Relaxed structures: P63/mmc Mo2GaC(10-10) on F-43m ZrCoBi(110)

2 cells of Mo2GaC(10-10) on 3 of ZrCoBi(110), with [1-210] along [001]; the film is strained by +1.2% and −0.2% in the plane and −0.2% along its normal. The learned potential PET-MAD placed the film on the substrate, for up to three pairs of terminations. DFT then relaxed up to 6 Å on each side of the interface, with the rest of the substrate held and the rest of the film rigid, and the same atoms of each slab alone.

The interface (33 Bi, 20 C, 33 Co, 20 Ga, 40 Mo and 33 Zr atoms), relaxed in r2SCAN+rVV10:
179
Lattice="0 6.1675 0 -13.0832 0 0 0 0 50.4" pbc="T T F"
Bi -8.726 3.041 6.707
Bi -4.364 3.041 6.707
Bi -0.004 3.041 6.707
Co -10.906 4.608 7.145
Co -6.545 4.608 7.145
Co -2.184 4.608 7.145
Zr -8.725 6.137 7.081
Zr -4.364 6.137 7.081
Zr -0.003 6.137 7.081
Zr -10.903 3.105 9.036
Zr -6.542 3.105 9.036
Zr -2.181 3.105 9.036
Co -8.725 1.503 9.082
Co -4.364 1.503 9.082
Co -0.003 1.503 9.082
Bi -10.905 0.031 9.181
Bi -6.544 0.031 9.181
Bi -2.183 0.031 9.181
Bi -8.723 3.071 11.264
Bi -4.362 3.071 11.264
Bi -0.001 3.071 11.264
Co -10.904 4.622 11.31
Co -6.543 4.622 11.31
Co -2.182 4.622 11.31
Zr -8.722 6.151 11.314
Zr -4.361 6.151 11.314
Zr 0 6.151 11.314
Bi -10.903 0 13.458
Bi -6.542 0 13.458
Bi -2.18 0 13.458
Co -8.722 1.542 13.458
Co -4.361 1.542 13.458
Co 0 1.542 13.458
Zr -10.903 3.084 13.458
Zr -6.542 3.084 13.458
Zr -2.18 3.084 13.458
Zr -8.722 0 15.639
Zr -4.361 0 15.639
Zr 0 0 15.639
Bi -8.722 3.084 15.639
Bi -4.361 3.084 15.639
Bi 0 3.084 15.639
Co -10.903 4.626 15.639
Co -6.542 4.626 15.639
Co -2.18 4.626 15.639
Bi -10.903 0 17.819
Bi -6.542 0 17.819
Bi -2.18 0 17.819
Co -8.722 1.542 17.819
Co -4.361 1.542 17.819
Co 0 1.542 17.819
Zr -10.903 3.084 17.819
Zr -6.542 3.084 17.819
Zr -2.18 3.084 17.819
Zr -8.722 0 20
Zr -4.361 0 20
Zr 0 0 20
Bi -8.722 3.084 20
Bi -4.361 3.084 20
Bi 0 3.084 20
Co -10.903 4.626 20
Co -6.542 4.626 20
Co -2.18 4.626 20
Bi -10.903 0 22.18
Bi -6.542 0 22.18
Bi -2.18 0 22.18
Co -8.722 1.542 22.18
Co -4.361 1.542 22.18
Co 0 1.542 22.18
Zr -10.903 3.084 22.18
Zr -6.542 3.084 22.18
Zr -2.18 3.084 22.18
Bi -8.723 3.065 24.343
Co -2.181 4.613 24.348
Zr -8.723 6.155 24.345
Bi -13.035 3.09 24.356
Bi -4.41 3.09 24.357
Co -10.867 4.632 24.363
Co -6.578 4.632 24.363
Zr -13.069 6.162 24.353
Zr -4.376 6.162 24.353
Zr -2.181 3.068 26.444
Bi -10.824 0.027 26.534
Bi -6.622 0.026 26.534
Bi -2.182 0 26.515
Co -13.052 1.512 26.468
Co -4.395 1.511 26.468
Co -8.723 1.57 26.594
Zr -10.761 3.13 26.596
Zr -6.685 3.129 26.597
Bi -13.011 3.067 28.549
Bi -4.435 3.068 28.549
Zr -12.96 0.015 28.62
Zr -4.488 0.016 28.621
Co -2.182 4.623 28.634
Co -10.846 4.683 28.76
Co -6.602 4.684 28.763
Zr -8.723 6.059 28.852
Bi -8.724 2.949 29.105
Ga -2.183 0.198 30.199
Ga -2.183 3.099 30.449
Mo -4.227 4.68 30.988
Mo -0.139 4.679 30.989
Mo -4.229 1.614 31.06
Mo -0.137 1.613 31.06
C -11.857 0.066 31.371
C -5.591 0.066 31.369
C -11.889 3.166 31.57
C -5.56 3.166 31.569
Mo -10.85 1.592 32.45
Mo -6.6 1.592 32.449
Mo -10.812 4.723 32.381
Mo -6.637 4.724 32.379
Ga -2.183 4.76 32.697
Ga -2.183 1.563 32.777
Ga -8.725 0.105 33.125
Ga -8.725 3.135 33.14
Mo -13.053 0.049 33.398
Mo -4.398 0.05 33.397
Mo -13.078 3.171 33.401
Mo -4.373 3.172 33.401
C -11.865 1.613 34.206
C -5.587 1.615 34.205
C -11.862 4.696 34.204
C -5.588 4.699 34.204
Mo -10.745 0.054 35.133
Mo -6.705 0.054 35.134
Ga -2.183 0.056 35.122
Mo -10.747 3.166 35.13
Mo -6.703 3.168 35.131
Ga -2.184 3.16 35.106
Ga -8.725 1.611 35.958
Mo -4.293 1.619 35.97
Mo -0.074 1.604 35.97
Ga -8.725 4.695 35.958
Mo -4.293 4.703 35.97
Mo -0.074 4.688 35.97
C -11.995 0.069 36.844
C -5.452 0.069 36.843
C -11.995 3.153 36.844
C -5.452 3.153 36.843
Mo -10.837 1.617 37.717
Mo -6.616 1.601 37.718
Ga -2.183 1.615 37.735
Mo -10.837 4.701 37.717
Mo -6.616 4.685 37.718
Ga -2.183 4.699 37.735
Ga -8.725 0.069 38.518
Ga -8.725 3.153 38.518
Mo -4.22 0.068 38.556
Mo -0.147 0.067 38.552
Mo -4.22 3.152 38.556
Mo -0.147 3.151 38.552
C -12.129 1.61 39.492
C -5.325 1.611 39.489
C -12.129 4.693 39.492
C -5.325 4.695 39.489
Mo -10.876 0.067 40.266
Mo -6.577 0.068 40.265
Mo -10.876 3.151 40.266
Mo -6.577 3.152 40.265
Ga -2.19 0.077 40.733
Ga -2.19 3.161 40.733
Ga -8.726 1.611 40.904
Ga -8.726 4.694 40.904
Mo -13.054 1.606 41.271
Mo -4.401 1.61 41.27
Mo -13.054 4.69 41.271
Mo -4.401 4.694 41.27
C -11.976 0.067 42.242
C -5.474 0.066 42.242
C -11.976 3.151 42.242
C -5.474 3.15 42.242
Mo -10.624 1.608 42.658
Mo -6.83 1.608 42.66
Mo -10.624 4.692 42.658
Mo -6.83 4.691 42.66
Ga -8.726 0.064 43.764
Ga -8.726 3.148 43.764

The strained slab of P63/mmc Mo2GaC(10-10) alone (20 C, 20 Ga and 40 Mo atoms), relaxed in r2SCAN+rVV10:
80
Lattice="0 6.1675 0 -13.0832 0 0 0 0 26.88" pbc="T T F"
Ga -2.186 0.065 6.622
Ga -2.186 3.149 6.622
Mo -4.183 1.607 7.584
Mo -0.188 1.607 7.584
Mo -4.183 4.691 7.584
Mo -0.188 4.69 7.584
C -11.966 0.065 8.059
C -5.489 0.066 8.059
C -11.966 3.148 8.059
C -5.489 3.149 8.059
Mo -10.897 1.607 9.043
Mo -6.557 1.607 9.043
Mo -10.897 4.69 9.043
Mo -6.557 4.691 9.043
Ga -2.185 1.607 9.215
Ga -2.185 4.69 9.215
Ga -8.727 0.065 9.694
Ga -8.727 3.149 9.694
Mo -4.34 0.067 9.983
Mo -0.032 0.063 9.984
Mo -0.032 3.147 9.984
Mo -4.339 3.151 9.983
C -11.891 1.605 10.791
C -5.563 1.609 10.791
C -11.891 4.689 10.791
C -5.563 4.692 10.791
Mo -10.756 0.065 11.73
Mo -6.697 0.065 11.732
Ga -2.185 0.066 11.688
Mo -10.756 3.148 11.73
Mo -6.697 3.149 11.732
Ga -2.185 3.149 11.688
Ga -8.727 1.607 12.553
Mo -4.294 1.615 12.564
Mo -0.076 1.6 12.564
Ga -8.727 4.691 12.553
Mo -4.294 4.699 12.564
Mo -0.076 4.684 12.564
C -11.996 0.066 13.438
C -5.454 0.065 13.438
C -11.996 3.149 13.438
C -5.454 3.149 13.438
Mo -10.838 1.614 14.311
Mo -6.618 1.597 14.312
Ga -2.185 1.611 14.329
Mo -10.838 4.697 14.311
Mo -6.618 4.681 14.312
Ga -2.185 4.695 14.329
Ga -8.727 0.066 15.113
Mo -0.149 0.063 15.146
Ga -8.727 3.149 15.113
Mo -0.149 3.147 15.146
Mo -4.221 0.065 15.15
Mo -4.221 3.148 15.15
C -12.13 1.606 16.086
C -5.327 1.607 16.084
C -12.13 4.689 16.086
C -5.327 4.691 16.084
Mo -10.878 0.063 16.86
Mo -6.579 0.064 16.859
Mo -10.878 3.147 16.86
Mo -6.579 3.148 16.859
Ga -2.192 0.073 17.327
Ga -2.192 3.157 17.327
Ga -8.728 1.607 17.498
Ga -8.728 4.691 17.498
Mo -13.056 1.603 17.865
Mo -4.403 1.606 17.864
Mo -13.056 4.686 17.865
Mo -4.403 4.69 17.864
C -11.978 0.063 18.836
C -5.475 0.062 18.837
C -11.978 3.147 18.836
C -5.475 3.146 18.837
Mo -10.626 1.605 19.252
Mo -6.832 1.604 19.254
Mo -10.626 4.688 19.252
Mo -6.832 4.687 19.254
Ga -8.728 0.06 20.358
Ga -8.728 3.144 20.358
